Relaxed crystal structures

Cu2HgAl2Te5 (C2221), relaxed in r2SCAN+rVV10:
{"group": "C222_1", "cell": {"a": 30.671, "b": 6.084, "c": 6.105}, "sites": [["Hg", "4a", 0.7517, 0, 0], ["Cu", "4a", 0.143, 0, 0], ["Cu", "4a", 0.5476, 0, 0], ["Al", "4a", 0.9517, 0, 0], ["Al", "4a", 0.3549, 0, 0], ["Te", "4b", 0, 0.2569, 0.25], ["Te", "8c", 0.096, 0.7473, 0.2422], ["Te", "8c", 0.1913, 0.2473, 0.2398]]}

CuHgBe2GaTe5 (C2221), relaxed in r2SCAN+rVV10:
{"group": "C222_1", "cell": {"a": 30.314, "b": 5.92, "c": 5.918}, "sites": [["Hg", "4a", 0.7506, 0, 0], ["Cu", "4a", 0.1383, 0, 0], ["Be", "4a", 0.5445, 0, 0], ["Be", "4a", 0.955, 0, 0], ["Ga", "4a", 0.3597, 0, 0], ["Te", "4b", 0, 0.2471, 0.25], ["Te", "8c", 0.089, 0.7547, 0.2446], ["Te", "8c", 0.1888, 0.2433, 0.2408]]}

HgZn2Be2Te5 (I-4m2), relaxed in r2SCAN+rVV10:
{"group": "I-4m2", "cell": {"a": 4.215, "c": 30.508}, "sites": [["Hg", "2a", 0, 0, 0], ["Zn", "4e", 0, 0, 0.3895], ["Be", "4e", 0, 0, 0.2057], ["Te", "4f", 0, 0.5, 0.0599], ["Te", "4f", 0, 0.5, 0.838], ["Te", "2c", 0, 0.5, 0.25]]}

CuHgBe2GaTe5 (C2221), relaxed in r2SCAN+rVV10:
{"group": "C222_1", "cell": {"a": 29.622, "b": 6.014, "c": 5.936}, "sites": [["Be", "4a", 0.7504, 0, 0], ["Be", "4a", 0.1523, 0, 0], ["Cu", "4a", 0.5519, 0, 0], ["Ga", "4a", 0.9501, 0, 0], ["Hg", "4a", 0.3451, 0, 0], ["Te", "4b", 0, 0.2708, 0.25], ["Te", "8c", 0.1013, 0.7658, 0.2243], ["Te", "8c", 0.2056, 0.2249, 0.2206]]}

Cu3Hg2Be2Ga3Te10 (C2), relaxed in r2SCAN+rVV10:
{"group": "C2", "cell": {"a": 6.088, "b": 29.871, "c": 6.009, "beta": 89.95}, "sites": [["Cu", "2a", 0, 0, 0], ["Ga", "2b", 0, 0.4962, 0.5], ["Cu", "2a", 0, 0.5943, 0], ["Ga", "2b", 0, 0.0997, 0.5], ["Cu", "2b", 0, 0.694, 0.5], ["Ga", "2a", 0, 0.1985, 0], ["Be", "2b", 0, 0.2967, 0.5], ["Hg", "2a", 0, 0.7968, 0], ["Be", "2a", 0, 0.3971, 0], ["Hg", "2b", 0, 0.8988, 0.5], ["Te", "4c", 0.2474, 0.0476, 0.2477], ["Te", "4c", 0.2648, 0.1466, 0.7619], ["Te", "4c", 0.2388, 0.2456, 0.285], ["Te", "4c", 0.2046, 0.3473, 0.7487], ["Te", "4c", 0.2361, 0.4488, 0.2124]]}

CuHgBe2GaTe5 (C2), relaxed in r2SCAN+rVV10:
{"group": "C2", "cell": {"a": 6.007, "b": 29.622, "c": 5.945, "beta": 89.99}, "sites": [["Be", "2a", 0, 0, 0], ["Be", "2b", 0, 0.4979, 0.5], ["Cu", "2a", 0, 0.5918, 0], ["Ga", "2b", 0, 0.0976, 0.5], ["Cu", "2b", 0, 0.6945, 0.5], ["Ga", "2a", 0, 0.1977, 0], ["Be", "2b", 0, 0.2987, 0.5], ["Hg", "2a", 0, 0.7992, 0], ["Be", "2a", 0, 0.4022, 0], ["Hg", "2b", 0, 0.9021, 0.5], ["Te", "4c", 0.2518, 0.0438, 0.2537], ["Te", "4c", 0.2673, 0.1454, 0.7598], ["Te", "4c", 0.2386, 0.2466, 0.2841], ["Te", "4c", 0.2023, 0.3505, 0.749], ["Te", "4c", 0.2309, 0.4545, 0.2223]]}

CuHgBe2GaTe5 (P21), relaxed in r2SCAN+rVV10:
{"group": "P2_1", "cell": {"a": 8.394, "b": 6.928, "c": 18.221, "beta": 96.99}, "sites": [["Be", "2a", 0.0156, 0.5008, 0.0628], ["Be", "2a", 0.5183, 0.4997, 0.0644], ["Be", "2a", 0.2854, 0.0025, 0.1253], ["Hg", "2a", 0.7793, 0.0152, 0.1271], ["Hg", "2a", 0.3162, 0.5154, 0.2565], ["Be", "2a", 0.8176, 0.505, 0.2663], ["Cu", "2a", 0.0795, 0.011, 0.3312], ["Ga", "2a", 0.5878, 0.008, 0.3315], ["Ga", "2a", 0.1117, 0.5088, 0.4687], ["Cu", "2a", 0.6202, 0.5146, 0.4635], ["Te", "2a", 0.0388, 0.8606, 0.0613], ["Te", "2a", 0.491, 0.8582, 0.0589], ["Te", "2a", 0.2791, 0.36, 0.1136], ["Te", "2a", 0.787, 0.4168, 0.134], ["Te", "2a", 0.3081, 0.9168, 0.2572], ["Te", "2a", 0.8231, 0.8575, 0.2703], ["Te", "2a", 0.0665, 0.377, 0.3317], ["Te", "2a", 0.6047, 0.3861, 0.3324], ["Te", "2a", 0.1257, 0.8878, 0.4629], ["Te", "2a", 0.6071, 0.8801, 0.4692]]}
